Relaxed structures from a DFT study of the aqueous equilibrium [Te(OH)3(H2O)2]⁺ ⇌ [TeO(OH)2(H2O)2] + H⁺

They can include metastable forms and fragments. Learned potentials proposed many of the starting structures.

A dissolved species (7 H, 5 O and 1 Te atoms, charge +1, singlet), relaxed in B3LYP-D4 in a continuum of water:
13
pbc="F F F"
Te -0.283 0.496 0.327
O -1.211 0.065 1.999
O -2.041 0.66 -0.536
O -0.187 -1.356 -0.298
O 0.633 0.842 -2.068
O 1.683 -0.196 1.834
H -2.063 -0.384 1.837
H -1.949 0.983 -1.451
H 0.687 -1.746 -0.108
H 0.457 1.737 -2.403
H 0.213 0.243 -2.708
H 1.557 -1.064 2.254
H 2.505 -0.279 1.321

A dissolved species (5 H, 4 O and 1 Te atoms, charge +1, singlet), relaxed in B3LYP-D4 in a continuum of water:
10
pbc="F F F"
Te 0.264 0.463 -0.759
O 1.304 -1.609 0.052
O 0.219 1.019 1.111
O -1.235 -0.78 -0.679
O -0.819 2.026 -1.227
H -2.083 -0.295 -0.668
H -1.57 2.18 -0.622
H 2.251 -1.481 0.239
H 0.917 -1.955 0.875
H 0.751 0.429 1.678

A dissolved species (3 H, 3 O and 1 Te atoms, charge +1, singlet), relaxed in B3LYP-D4 in a continuum of water:
7
pbc="F F F"
Te 0.752 0.815 -0.486
O 0.427 0.866 1.421
O 1.198 -1.058 -0.671
O -1.081 0.755 -1.1
H -0.205 0.183 1.725
H 0.537 -1.657 -0.265
H -1.627 0.096 -0.624

A dissolved species (7 H, 5 O and 1 Te atoms, charge +1, singlet), relaxed in B3LYP-D4 in a continuum of water:
13
pbc="F F F"
Te -0.215 -0.42 0.546
O 0.821 -2.086 0.559
O 0.399 -0.095 -1.284
O -1.901 -1.28 0.007
O 2.146 0.401 1.172
O -1.666 1.655 0.144
H 0.486 -2.736 -0.087
H 0.011 0.722 -1.651
H -1.765 -1.972 -0.668
H 2.127 1.356 1.353
H 2.772 0.297 0.435
H -1.14 2.47 0.211
H -2.075 1.688 -0.738

A dissolved species (9 H, 6 O and 1 Te atoms, charge +1, singlet), relaxed in B3LYP-D4 in a continuum of water:
16
pbc="F F F"
Te -0.149 0.142 -0.1
O -1.558 0.034 -1.464
O 1.006 -1.531 -1.794
O -1.181 1.579 0.759
O 0.731 1.509 -1.21
O 1.509 1.092 1.755
O -1.973 -1.396 1.044
H -2.198 -0.658 -1.215
H 1.962 -1.594 -1.631
H 0.931 -1.233 -2.716
H -0.72 1.862 1.569
H 1.455 1.114 -1.728
H 2.031 0.367 2.138
H 2.163 1.675 1.335
H -1.534 -2.088 1.567
H -2.476 -0.874 1.691

A dissolved species (7 H, 5 O and 1 Te atoms, charge +1, singlet), relaxed in B3LYP-D4 in a continuum of water:
13
pbc="F F F"
Te 0.496 0.376 0.297
O 0.329 -2.008 1.332
O 0.28 0.549 -2.264
O 0.356 0.779 2.207
O -1.449 0.164 0.219
O 0.444 2.332 0.12
H 0.395 -0.049 2.719
H -0.548 -2.39 1.156
H 0.489 -0.312 -2.663
H 0.599 2.597 -0.805
H -1.733 -0.189 -0.645
H -0.617 0.763 -2.574
H 0.959 -2.61 0.901

A dissolved species with 12 outer waters (33 H, 18 O and 1 Te atoms, charge +1, singlet), relaxed in B3LYP-D4 in a continuum of water:
52
pbc="F F F"
Te -0.131 0.18 -0.484
O -1.622 0.144 -1.78
O 0.709 -2.085 -1.811
O -0.698 1.962 0.083
O 1.001 1.082 -1.822
O 1.386 0.318 1.82
O -1.7 -0.876 1.399
H -2.444 -0.227 -1.349
H 1.551 -1.746 -2.198
H 0.073 -2.13 -2.565
H -0.565 2.124 1.071
H 1.698 0.465 -2.187
H 1.284 -0.628 2.071
H 2.332 0.488 1.597
H -1.013 -1.43 1.844
H -2.032 -0.232 2.073
O -4.535 1.462 0.984
H -4.409 0.621 0.495
H -4.076 2.131 0.421
O -3.709 -0.873 -0.384
H -4.177 -1.672 -0.669
H -3.078 -1.151 0.322
O 2.659 2.957 -0.608
H 2.033 2.363 -1.083
H 3.219 3.34 -1.3
O 3.863 1.09 0.938
H 3.506 1.84 0.391
H 4.475 1.493 1.573
O 0.491 -2.239 2.324
H 0.553 -2.726 3.159
H 0.687 -2.895 1.602
O -1.144 -1.707 -3.788
H -1.901 -2.309 -3.852
H -1.431 -0.996 -3.171
O 4.89 -0.655 -0.901
H 4.987 -1.521 -0.477
H 4.571 -0.05 -0.185
O -3.054 3.214 -0.553
H -2.191 2.755 -0.419
H -3.244 3.119 -1.499
O -2.799 1.033 3.013
H -3.27 0.786 3.823
H -3.497 1.249 2.335
O 2.872 -0.658 -2.673
H 3.222 -0.621 -3.576
H 3.657 -0.674 -2.06
O 0.995 -3.867 0.227
H 0.345 -4.58 0.131
H 0.861 -3.285 -0.562
O -0.338 2.257 2.68
H 0.323 1.529 2.628
H -1.183 1.834 2.956

A dissolved species with 12 outer waters (33 H, 18 O and 1 Te atoms, charge +1, singlet), relaxed in B3LYP-D4 in a continuum of water:
52
pbc="F F F"
Te -0.5 -0.836 -0.502
O -2.418 -0.514 -0.852
O -0.758 -2.463 -2.558
O -0.546 0.634 0.818
O -0.047 0.412 -1.963
O 2.118 -0.974 0.151
O -1.335 -2.344 1.47
H -2.964 -0.714 -0.043
H -0.036 -2.157 -3.153
H -1.601 -2.204 -2.997
H 0.15 0.596 1.538
H 0.412 1.242 -1.627
H 2.007 -1.512 0.964
H 2.503 -1.561 -0.553
H -0.585 -2.219 2.096
H -2.124 -1.885 1.825
O -3.263 -1.522 -3.259
H -3.097 -1.064 -2.402
H -3.287 -0.815 -3.921
O 1.391 -1.183 -3.704
H 1.563 -0.868 -4.622
H 0.986 -0.438 -3.207
O -2.771 1.652 1.98
H -3.156 2.337 1.412
H -1.954 1.345 1.508
O -3.694 -0.873 1.533
H -3.568 0.067 1.807
H -4.635 -1.074 1.648
O 2.95 1.514 0.713
H 3.909 1.652 0.684
H 2.798 0.568 0.454
O 3.017 -2.437 -1.926
H 3.954 -2.298 -2.131
H 2.519 -1.989 -2.655
O 1.926 -0.407 -6.298
H 2.428 0.422 -6.355
H 1.124 -0.24 -6.819
O 0.483 2.391 4.797
H 0.836 3.289 4.709
H -0.501 2.49 4.715
O 1.261 0.753 2.782
H 1.008 1.383 3.506
H 1.988 1.168 2.269
O 1.143 -1.943 2.627
H 1.228 -0.988 2.87
H 1.559 -2.441 3.346
O -2.229 2.494 4.538
H -2.608 3.379 4.647
H -2.443 2.233 3.608
O 1.226 2.61 -1.128
H 1.915 2.302 -0.49
H 1.717 3.028 -1.852

A dissolved species with 12 outer waters (31 H, 17 O and 1 Te atoms, charge +1, singlet), relaxed in B3LYP-D4 in a continuum of water:
49
pbc="F F F"
Te -0.217 2.271 -0.253
O -1.664 2.396 1.044
O -1.535 2.224 -1.719
O -0.128 0.322 -0.228
O 1.604 1.869 -2.105
O 1.212 1.91 1.834
H -2.394 1.697 0.961
H -1.156 1.772 -2.515
H 0.84 -0.008 -0.294
H 1.089 1.485 -2.843
H 2.114 1.122 -1.733
H 0.986 1.039 2.261
H 2.136 1.823 1.549
O 1.751 -2.265 -2.571
H 1.952 -1.746 -3.392
H 2.063 -3.168 -2.733
O -0.382 0.731 -3.818
H -0.686 -0.121 -3.416
H -0.896 0.85 -4.632
O 2.986 -1.22 1.986
H 3.135 -2.164 2.146
H 2.157 -1.003 2.474
O 2.299 -0.485 -0.55
H 2.225 -1.245 -1.172
H 2.625 -0.832 0.319
O 0.581 -0.425 3.08
H 0.211 -0.038 3.914
H -0.176 -0.852 2.623
O -0.465 0.908 5.205
H -1.235 0.482 5.611
H -0.831 1.676 4.697
O 2.005 -0.61 -4.721
H 1.223 -0.059 -4.504
H 2.76 -0.005 -4.66
O -0.882 -1.465 -2.236
H 0.013 -1.862 -2.357
H -0.746 -0.808 -1.518
O -3.535 0.554 1.073
H -3.953 0.388 0.214
H -2.943 -0.226 1.231
O -1.549 -1.271 1.446
H -1.038 -0.693 0.831
H -1.692 -2.096 0.925
O -1.97 -3.3 -0.401
H -1.609 -2.743 -1.13
H -1.388 -4.074 -0.364
O -1.313 3.037 3.708
H -2.163 3.416 3.978
H -1.425 2.809 2.756

A dissolved species with 12 outer waters (31 H, 17 O and 1 Te atoms, charge +1, singlet), relaxed in B3LYP-D4 in a continuum of water:
49
pbc="F F F"
Te 0.616 0.428 1.334
O -0.484 0.599 2.961
O -1.039 0.439 0.243
O 0.52 -1.524 1.352
O 1.889 -0.001 -0.745
O 2.703 -0.011 2.818
H -1.311 0.027 2.984
H -0.868 0.424 -0.747
H 1.399 -1.956 1.571
H 1.828 0.82 -1.305
H 1.46 -0.746 -1.225
H 2.316 -0.074 3.728
H 3.001 -0.915 2.585
O -2.737 -0.836 3.129
H -2.827 -1.286 2.257
H -2.646 -1.553 3.775
O -2.018 3.072 0.227
H -2.986 3.098 0.223
H -1.786 2.122 0.333
O -2.011 -2.09 -2.347
H -2.404 -2.096 -1.452
H -1.814 -1.144 -2.504
O -2.601 -1.82 0.509
H -1.984 -2.545 0.694
H -2.019 -1.029 0.406
O -1.721 5.14 -3.976
H -0.996 5.594 -4.435
H -2.28 4.794 -4.69
O 1.807 2.381 -2.001
H 2.215 2.425 -2.879
H 0.89 2.729 -2.124
O -0.905 0.49 -2.431
H -0.021 0.26 -2.759
H -0.962 1.475 -2.53
O -0.821 3.173 -2.259
H -1.15 3.873 -2.869
H -1.298 3.281 -1.401
O 2.918 -2.61 1.774
H 2.947 -3.401 2.334
H 3.101 -2.921 0.848
O 3.173 -3.301 -0.843
H 3.303 -4.246 -1.016
H 2.259 -3.105 -1.149
O 0.594 -2.388 -1.309
H -0.275 -2.389 -1.771
H 0.379 -2.205 -0.369
O 1.196 0.078 5.099
H 0.979 -0.776 5.503
H 0.474 0.245 4.449
